Relaxed structures: P-3m1 SnSe2(0001) on R-3m CdCl2(0001)

1 cell of SnSe2(0001) on 1 of CdCl2(0001), with [1-210] along [1-210]; the film is strained by +0.1% and +0.1% in the plane and −0.1% along its normal. The learned potential PET-MAD placed the film on the substrate, for up to three pairs of terminations. DFT then relaxed up to 6 Å on each side of the interface, with the rest of the substrate held and the rest of the film rigid, and the same atoms of each slab alone.

The interface (4 Cd, 8 Cl, 8 Se and 4 Sn atoms), relaxed in r2SCAN+rVV10:
24
Lattice="3.8401 0 0 -1.9201 3.3256 0 0 0 60.48" pbc="T T F"
Cl 1.917 1.107 7.697
Cd 1.918 3.325 9.14
Cl -0.002 2.217 10.576
Cl 0 0 13.537
Cd 0 2.217 14.977
Cl 1.92 1.109 16.416
Cl 0 2.217 19.329
Cd 1.92 1.109 20.769
Cl 0 0 22.208
Cl 1.898 1.114 25.153
Cd 3.817 0.006 26.586
Cl -0.024 2.223 28.016
Se 3.809 0.004 31.106
Sn -0.033 2.221 32.674
Se 1.885 1.114 34.245
Se 3.79 0.007 37.279
Sn -0.05 2.224 38.852
Se 1.87 1.116 40.425
Se 3.79 0.007 43.49
Sn -0.05 2.224 45.063
Se 1.87 1.116 46.636
Se 3.79 0.013 49.666
Sn -0.049 2.233 51.238
Se 1.869 1.125 52.804

The strained slab of P-3m1 SnSe2(0001) alone (8 Se and 4 Sn atoms), relaxed in r2SCAN+rVV10:
12
Lattice="3.8401 0 0 -1.9201 3.3256 0 0 0 35.84" pbc="T T F"
Se 3.79 0.013 7.074
Sn -0.05 2.228 8.639
Se 1.868 1.119 10.211
Se 3.783 0.008 13.242
Sn -0.057 2.225 14.815
Se 1.863 1.116 16.388
Se 3.783 0.008 19.453
Sn -0.057 2.225 21.026
Se 1.863 1.116 22.599
Se 3.783 0.013 25.629
Sn -0.056 2.233 27.2
Se 1.862 1.125 28.767
